Relaxed surfaces of Fe6WO12 (R-3)

Miller indices refer to the conventional cell with roughly a = 8.9 Å, c = 8.4 Å. A slab's termination, or an adsorbate's site, needn't be the most stable one. Unless it was free, the lattice is the bulk crystal's, which may come from another functional.

A (0001) slab (48 Fe, 96 O and 8 W atoms), relaxed in r2SCAN:
152
Lattice="8.9383 0 0 -0.0412 15.4854 0 0 0 25.282" pbc="T T F"
O 7.959 3.855 7.416
O 1.633 4.991 7.387
O 8.242 6.662 7.399
O 3.47 11.597 7.416
O 6.082 12.733 7.387
O 3.752 14.405 7.399
O 5.528 1.148 7.914
O 2.697 2.357 7.924
O 5.189 4.262 7.905
O 1.038 8.891 7.914
O 7.146 10.1 7.924
O 0.699 12.004 7.905
Fe 6.483 2.804 8.237
Fe 3.244 4.151 8.217
W 0.006 5.176 8.19
Fe 1.993 10.547 8.237
Fe 7.693 11.894 8.217
W 4.455 12.919 8.19
Fe 3.707 0.723 8.261
Fe 8.156 8.466 8.261
O 8.06 1.431 8.571
O 3.57 9.174 8.572
O 1.77 0.028 8.818
Fe 0.922 1.87 8.798
Fe 5.693 5.927 8.786
O 3.609 6.146 8.818
Fe 2.382 7.639 8.778
O 6.219 7.77 8.818
Fe 5.371 9.612 8.798
Fe 1.203 13.67 8.786
O 8.057 13.889 8.818
Fe 6.83 15.382 8.778
O 0.81 3.746 9.486
O 7.34 5.176 9.527
O 0.797 6.564 9.483
O 5.259 11.489 9.486
O 2.85 12.918 9.527
O 5.245 14.307 9.482
O 3.715 1.17 10.191
O 6.161 2.588 10.156
O 3.707 3.941 10.155
O 8.163 8.912 10.191
O 1.672 10.331 10.156
O 8.156 11.683 10.155
O 0.812 1.601 10.812
O 5.438 6.223 10.815
O 2.714 7.706 10.755
O 5.261 9.344 10.812
O 0.948 13.966 10.815
O 7.163 15.448 10.755
Fe 3.564 5.903 10.924
Fe 8.013 13.646 10.923
Fe 2.093 0.145 10.963
Fe 6.541 7.888 10.963
Fe 7.706 1.742 11.153
Fe 3.217 9.484 11.153
W 4.486 2.613 11.27
W -0.004 10.355 11.271
Fe 1.168 3.511 11.385
Fe 6.937 5.006 11.439
Fe 0.852 6.993 11.383
Fe 5.617 11.253 11.385
Fe 2.448 12.749 11.439
Fe 5.301 14.735 11.382
O 1.849 5.255 11.661
O 7.944 6.69 11.725
O 6.298 12.998 11.661
O 3.455 14.433 11.725
O 8.14 3.544 11.752
O 3.65 11.287 11.752
O 5.406 1.202 12.214
O 0.916 8.945 12.215
O 2.944 2.542 12.297
O 5.307 3.948 12.297
O 7.393 10.284 12.297
O 0.817 11.69 12.297
O 1.621 0.063 12.985
O 3.706 6.4 12.985
O 6.069 7.806 12.985
O 8.155 14.142 12.985
O 8.097 1.403 13.068
O 3.608 9.145 13.067
O 0.874 6.804 13.53
O 5.322 14.546 13.53
O 1.069 3.657 13.557
O 7.164 5.093 13.621
O 5.517 11.4 13.557
O 2.674 12.835 13.621
Fe 2.076 5.341 13.843
Fe 6.525 13.084 13.843
Fe 8.161 3.355 13.9
Fe 7.845 6.837 13.897
Fe 3.671 11.097 13.899
Fe 3.356 14.579 13.897
W 4.527 7.735 14.011
W 0.038 15.478 14.012
Fe 5.797 0.863 14.129
Fe 1.307 8.606 14.129
Fe 2.472 2.459 14.319
Fe 6.92 10.202 14.319
Fe 5.449 4.444 14.359
Fe 0.959 12.187 14.358
O 3.753 1.004 14.47
O 6.299 2.642 14.527
O 3.575 4.124 14.467
O 8.201 8.746 14.47
O 1.809 10.384 14.527
O 8.024 11.867 14.467
O 7.342 0.016 15.126
O 0.85 1.435 15.091
O 5.306 6.407 15.127
O 2.852 7.759 15.126
O 5.299 9.178 15.091
O 0.816 14.149 15.127
O 8.216 3.783 15.8
O 1.673 5.172 15.755
O 8.203 6.601 15.796
O 3.727 11.526 15.799
O 6.122 12.915 15.755
O 3.713 14.344 15.796
Fe 3.642 0.735 16.484
O 2.795 2.577 16.464
Fe 6.631 2.708 16.504
O 5.405 4.201 16.464
Fe 3.32 4.42 16.496
Fe 8.091 8.478 16.484
O 7.243 10.32 16.464
Fe 2.142 10.451 16.504
O 0.915 11.944 16.464
Fe 7.769 12.163 16.496
O 5.443 1.174 16.711
O 0.954 8.916 16.71
Fe 0.857 1.882 17.021
Fe 2.53 7.543 17.045
Fe 5.306 9.624 17.021
Fe 6.979 15.286 17.045
W 0.069 5.172 17.092
Fe 5.769 6.196 17.065
W 4.517 12.914 17.092
Fe 1.279 13.939 17.065
O 1.867 0.247 17.358
O 7.975 1.457 17.368
O 3.824 6.086 17.377
O 6.316 7.99 17.358
O 3.486 9.199 17.368
O 8.273 13.828 17.377
O 0.772 3.685 17.883
O 7.38 5.357 17.895
O 1.054 6.493 17.866
O 5.22 11.428 17.883
O 2.89 13.099 17.895
O 5.503 14.235 17.866
